Relaxed structures: R-3c LaAlO3(0001) on R-3m CsICl2(01-12)

4 cells of LaAlO3(0001) on 3 of CsICl2(01-12), with [2-1-10] along [01-1-1]; the film is strained by +1.8% and +1.0% in the plane and −0.4% along its normal. The learned potential PET-MAD placed the film on the substrate, for up to three pairs of terminations. DFT then relaxed up to 6 Å on each side of the interface, with the rest of the substrate held and the rest of the film rigid, and the same atoms of each slab alone.

The interface (36 Al, 30 Cl, 15 Cs, 15 I, 36 La and 108 O atoms), relaxed in r2SCAN+rVV10:
240
Lattice="5.4435 0 0 0 18.7087 0 0 0 53.76" pbc="T T F"
Cl 1.218 3.114 6.547
Cl 1.218 9.35 6.547
Cl 1.218 15.586 6.547
I 4.774 3.12 8.212
I 4.774 9.356 8.212
I 4.774 15.592 8.212
Cs 2.05 0.005 8.38
Cs 2.05 6.242 8.38
Cs 2.05 12.478 8.38
Cl 2.854 3.122 9.963
Cl 2.854 9.359 9.963
Cl 2.854 15.595 9.963
Cl 4.806 0.005 10.675
Cl 4.806 6.242 10.675
Cl 4.806 12.478 10.675
I 2.892 0 12.376
Cs 0.171 3.118 12.376
I 2.892 6.236 12.376
Cs 0.171 9.354 12.376
I 2.892 12.473 12.376
Cs 0.171 15.591 12.376
Cl 0.978 0 14.064
Cl 0.978 6.236 14.064
Cl 0.978 12.473 14.064
Cl 2.935 3.118 14.739
Cl 2.935 9.354 14.739
Cl 2.935 15.591 14.739
Cs 3.743 0 16.427
I 1.021 3.118 16.427
Cs 3.743 6.236 16.427
I 1.021 9.354 16.427
Cs 3.743 12.473 16.427
I 1.021 15.591 16.427
Cl 4.551 3.118 18.114
Cl 4.551 9.354 18.114
Cl 4.551 15.591 18.114
Cl 1.063 0 18.789
Cl 1.063 6.236 18.789
Cl 1.063 12.473 18.789
I 4.593 0 20.477
Cs 1.871 3.118 20.477
I 4.593 6.236 20.477
Cs 1.871 9.354 20.477
I 4.593 12.473 20.477
Cs 1.871 15.591 20.477
Cl 2.627 12.515 22.095
Cl 2.695 6.215 22.2
Cl 2.684 18.692 22.186
Cl 4.687 15.765 22.768
Cl 4.704 3.096 22.929
Cl 4.537 9.241 22.914
Cs 5.408 12.647 24.226
Cs 0.102 0.054 24.585
I 2.905 15.396 24.618
I 2.891 9.944 24.689
I 2.997 2.842 24.857
Cs 0.202 5.659 25.355
Cl 1.223 14.856 26.435
Cl 1.379 10.856 26.631
Cl 1.344 2.598 26.773
O 3.132 5.768 27.154
O 0.679 17.816 27.407
La 2.9 8.085 27.54
La 2.967 17.501 27.548
O 3.996 0.834 27.72
O 0.445 7.926 27.707
O 4.067 15.377 27.684
O 4.071 10.088 27.796
Al 0.092 0.298 28.598
Al 0.123 9.534 28.645
Al 3.027 5.08 28.726
Al 3.099 14.453 28.791
O 1.768 13.443 29.416
O 0.155 1.814 29.648
La 3.018 1.899 29.578
O 1.761 4.153 29.563
O 4.438 4.395 29.554
O 2.837 6.621 29.643
O 1.83 9.109 29.554
La 3.077 11.233 29.569
La 0.217 15.867 29.569
O 1.798 18.505 29.624
La 0.277 6.578 29.733
O 0.201 11.133 29.674
O 4.386 13.664 29.719
O 2.633 15.938 29.698
O 4.494 17.957 29.71
O 4.551 8.666 29.895
Al 0.293 3.433 30.595
Al 0.337 12.765 30.595
Al 3.003 8.138 30.78
Al 2.97 17.486 30.764
O 0.503 14.373 31.729
O 3.208 0.331 31.808
La 0.301 0.353 31.802
O 1.578 2.558 31.785
O 4.291 2.814 31.761
O 0.444 4.994 31.776
O 1.49 7.5 31.761
O 3.131 9.671 31.84
La 0.307 9.757 31.825
O 1.635 11.949 31.77
O 4.362 12.114 31.827
O 4.223 16.488 31.82
O 1.525 16.918 31.836
La 2.992 4.95 31.866
O 4.187 7.125 31.886
La 3.002 14.302 31.877
Al 3.016 1.873 32.869
Al 0.261 6.559 32.896
Al 3.026 11.232 32.877
Al 0.281 15.924 32.862
O 1.723 0.963 33.974
O 4.45 1.229 33.974
La 0.29 3.434 33.974
O 2.858 3.43 33.974
O 4.444 5.64 33.974
O 1.728 5.906 33.974
O 0.136 8.107 33.974
La 3.012 8.111 33.974
O 1.723 10.318 33.974
O 4.45 10.584 33.974
La 0.29 12.788 33.974
O 2.858 12.784 33.974
O 4.444 14.995 33.974
O 1.728 15.261 33.974
O 0.136 17.462 33.974
La 3.012 17.466 33.974
Al 0.29 0.315 35.058
Al 3.011 4.992 35.058
Al 0.29 9.669 35.058
Al 3.011 14.347 35.058
O 0.444 1.877 36.143
La 3.009 1.874 36.142
O 4.294 4.078 36.14
O 1.576 4.347 36.142
La 0.287 6.552 36.142
O 3.165 6.555 36.143
O 1.572 8.755 36.14
O 4.298 9.024 36.142
O 0.444 11.232 36.143
La 3.009 11.229 36.142
O 4.294 13.432 36.14
O 1.576 13.702 36.142
La 0.287 15.906 36.142
O 3.165 15.909 36.143
O 1.572 18.109 36.14
O 4.298 18.379 36.142
Al 0.289 3.434 37.227
Al 3.011 8.112 37.227
Al 0.289 12.789 37.227
Al 3.011 17.466 37.227
La 0.29 0.316 38.31
O 2.858 0.312 38.31
O 4.444 2.522 38.31
O 1.728 2.788 38.31
O 0.136 4.989 38.31
La 3.012 4.993 38.31
O 1.723 7.199 38.31
O 4.45 7.465 38.31
La 0.29 9.67 38.31
O 2.858 9.666 38.31
O 4.444 11.877 38.31
O 1.728 12.143 38.31
O 0.136 14.344 38.31
La 3.012 14.348 38.31
O 1.723 16.554 38.31
O 4.45 16.82 38.31
Al 3.011 1.874 39.395
Al 0.29 6.551 39.395
Al 3.011 11.229 39.395
Al 0.29 15.906 39.395
O 4.294 0.96 40.476
O 1.576 1.229 40.478
La 0.287 3.433 40.478
O 3.165 3.437 40.479
O 1.572 5.637 40.476
O 4.298 5.906 40.478
O 0.444 8.114 40.479
La 3.009 8.111 40.478
O 4.294 10.314 40.476
O 1.576 10.584 40.478
La 0.287 12.788 40.478
O 3.165 12.791 40.479
O 1.572 14.991 40.476
O 4.298 15.261 40.478
O 0.444 17.468 40.479
La 3.009 17.465 40.478
Al 0.29 0.316 41.571
Al 3.034 4.986 41.56
Al 0.29 9.671 41.571
Al 3.034 14.341 41.56
La 2.997 1.809 42.63
O 0.15 1.874 42.595
O 4.545 4.418 42.575
La 0.301 6.602 42.58
O 0.15 11.229 42.595
La 2.997 11.163 42.63
O 4.545 13.772 42.575
La 0.301 15.956 42.58
O 1.813 4.039 42.663
O 2.836 6.539 42.694
O 4.441 8.761 42.69
O 1.723 8.98 42.654
O 1.813 13.394 42.663
O 2.836 15.894 42.694
O 4.441 18.116 42.69
O 1.723 18.334 42.654
Al 0.321 3.412 43.665
Al 0.321 12.767 43.665
Al 2.993 8.116 43.883
Al 2.993 17.471 43.883
O 4.236 2.889 44.589
O 4.236 12.243 44.589
La 3.025 4.943 44.737
La 3.025 14.298 44.737
La 0.273 0.348 44.834
O 3.116 0.392 44.834
O 1.5 2.436 44.818
O 0.519 4.939 44.77
La 0.273 9.702 44.834
O 3.116 9.747 44.834
O 1.5 11.79 44.818
O 0.519 14.293 44.77
O 4.292 7.13 44.858
O 1.524 7.461 44.927
O 4.292 16.485 44.858
O 1.524 16.815 44.927
Al 0.267 6.48 45.697
Al 0.267 15.834 45.697
Al 3.283 1.961 45.813
Al 3.283 11.315 45.813
O 4.806 1.412 46.676
O 4.806 10.766 46.676
O 2.782 3.384 46.813
O 2.782 12.738 46.813
La 0.454 3.521 46.953
La 0.454 12.876 46.953
O 0.171 5.747 47.228
O 0.171 15.101 47.228

The strained slab of R-3c LaAlO3(0001) alone (36 Al, 36 La and 108 O atoms), relaxed in r2SCAN+rVV10:
180
Lattice="5.4435 0 0 0 18.7087 0 0 0 33.6" pbc="T T F"
O 3.216 5.852 6.807
O 3.217 15.207 6.807
La 2.848 8.06 7.007
La 2.848 17.415 7.007
O 0.493 8.144 7.219
O 0.493 17.499 7.219
O 3.948 0.773 7.341
O 3.948 10.127 7.341
Al 0.021 0.232 8.216
Al 0.021 9.586 8.216
Al 3.028 5.096 8.319
Al 3.028 14.451 8.319
O 1.759 4.11 9.072
O 1.759 13.465 9.072
O 0.168 1.817 9.185
La 3.015 1.869 9.174
O 4.43 4.429 9.171
O 1.787 9.142 9.183
O 0.168 11.171 9.185
La 3.015 11.223 9.174
O 4.43 13.783 9.171
O 1.787 18.496 9.183
La 0.26 6.612 9.253
O 2.753 6.62 9.253
La 0.26 15.967 9.253
O 2.753 15.974 9.253
O 4.502 8.669 9.438
O 4.502 18.024 9.438
Al 0.295 3.446 10.139
Al 0.295 12.8 10.139
Al 2.963 8.151 10.343
Al 2.963 17.505 10.343
O 4.29 2.8 11.328
O 0.456 5.02 11.324
O 1.466 7.534 11.35
O 4.29 12.155 11.328
O 0.456 14.374 11.324
O 1.466 16.888 11.35
O 3.136 0.334 11.418
La 0.287 0.398 11.39
O 1.567 2.583 11.356
La 2.985 4.97 11.429
O 4.176 7.143 11.444
O 3.136 9.688 11.418
La 0.287 9.753 11.39
O 1.567 11.938 11.356
La 2.985 14.324 11.429
O 4.176 16.497 11.444
Al 2.998 1.894 12.447
Al 2.998 11.248 12.447
Al 0.251 6.577 12.456
Al 0.251 15.931 12.456
O 1.711 0.982 13.545
O 4.438 1.248 13.544
O 2.846 3.449 13.545
La 0.278 3.453 13.544
O 4.433 5.66 13.545
O 1.716 5.926 13.544
O 0.124 8.127 13.545
La 3 8.13 13.544
O 1.711 10.337 13.545
O 4.438 10.603 13.544
La 0.278 12.808 13.544
O 2.846 12.804 13.545
O 4.433 15.014 13.545
O 1.716 15.28 13.544
O 0.124 17.481 13.545
La 3 17.485 13.544
Al 0.278 0.335 14.629
Al 2.999 5.012 14.629
Al 0.278 9.689 14.629
Al 2.999 14.366 14.629
O 0.432 1.897 15.714
La 2.997 1.894 15.713
O 4.282 4.097 15.711
O 1.564 4.367 15.713
La 0.275 6.571 15.713
O 3.153 6.574 15.714
O 1.56 8.774 15.711
O 4.286 9.044 15.713
La 2.997 11.248 15.713
O 0.432 11.251 15.714
O 4.282 13.451 15.711
O 1.564 13.721 15.713
La 0.275 15.925 15.713
O 3.153 15.928 15.714
O 1.56 18.128 15.711
O 4.286 18.398 15.713
Al 0.277 3.454 16.797
Al 2.999 8.131 16.797
Al 0.277 12.808 16.797
Al 2.999 17.485 16.797
La 0.278 0.335 17.881
O 2.846 0.331 17.881
O 4.433 2.542 17.881
O 1.716 2.808 17.881
O 0.124 5.008 17.881
La 3 5.012 17.881
O 1.711 7.219 17.881
O 4.438 7.485 17.881
La 0.278 9.69 17.881
O 2.846 9.686 17.881
O 4.433 11.896 17.881
O 1.716 12.162 17.881
O 0.124 14.363 17.881
La 3 14.367 17.881
O 1.711 16.573 17.881
O 4.438 16.839 17.881
Al 2.999 1.893 18.965
Al 0.278 6.571 18.965
Al 2.999 11.248 18.965
Al 0.278 15.925 18.965
O 4.282 0.979 20.047
O 1.564 1.248 20.049
La 0.275 3.453 20.049
O 3.153 3.456 20.05
O 1.56 5.656 20.047
O 4.286 5.926 20.049
O 0.432 8.133 20.05
La 2.997 8.13 20.049
O 4.282 10.333 20.047
O 1.564 10.603 20.049
La 0.275 12.807 20.049
O 3.153 12.81 20.05
O 1.56 15.01 20.047
O 4.286 15.28 20.049
O 0.432 17.487 20.05
La 2.997 17.484 20.049
Al 0.278 0.336 21.142
Al 3.022 5.005 21.13
Al 0.278 9.69 21.142
Al 3.022 14.36 21.13
O 4.533 4.437 22.145
O 4.533 13.791 22.145
La 2.985 1.828 22.201
O 0.138 1.894 22.166
O 1.801 4.059 22.234
La 0.29 6.621 22.151
O 1.711 8.999 22.225
O 0.138 11.248 22.166
La 2.985 11.182 22.201
O 1.801 13.413 22.234
La 0.29 15.976 22.151
O 1.711 18.353 22.225
O 2.824 6.559 22.265
O 4.43 8.78 22.261
O 2.824 15.913 22.265
O 4.43 18.135 22.261
Al 0.309 3.432 23.236
Al 0.309 12.786 23.236
Al 2.981 8.136 23.453
Al 2.981 17.49 23.453
O 4.224 2.908 24.16
O 4.224 12.263 24.16
O 0.507 4.958 24.341
La 3.013 4.963 24.308
O 0.507 14.313 24.341
La 3.013 14.317 24.308
La 0.261 0.367 24.404
O 3.104 0.412 24.405
O 1.488 2.455 24.389
O 4.28 7.149 24.429
La 0.261 9.721 24.404
O 3.104 9.766 24.405
O 1.488 11.809 24.389
O 4.28 16.504 24.429
O 1.512 7.48 24.498
O 1.512 16.835 24.498
Al 0.255 6.499 25.268
Al 0.255 15.854 25.268
Al 3.272 1.98 25.384
Al 3.272 11.335 25.384
O 4.794 1.431 26.247
O 4.794 10.786 26.247
O 2.77 3.403 26.384
O 2.77 12.758 26.384
La 0.442 3.541 26.524
La 0.442 12.895 26.524
O 0.16 5.766 26.799
O 0.16 15.12 26.799
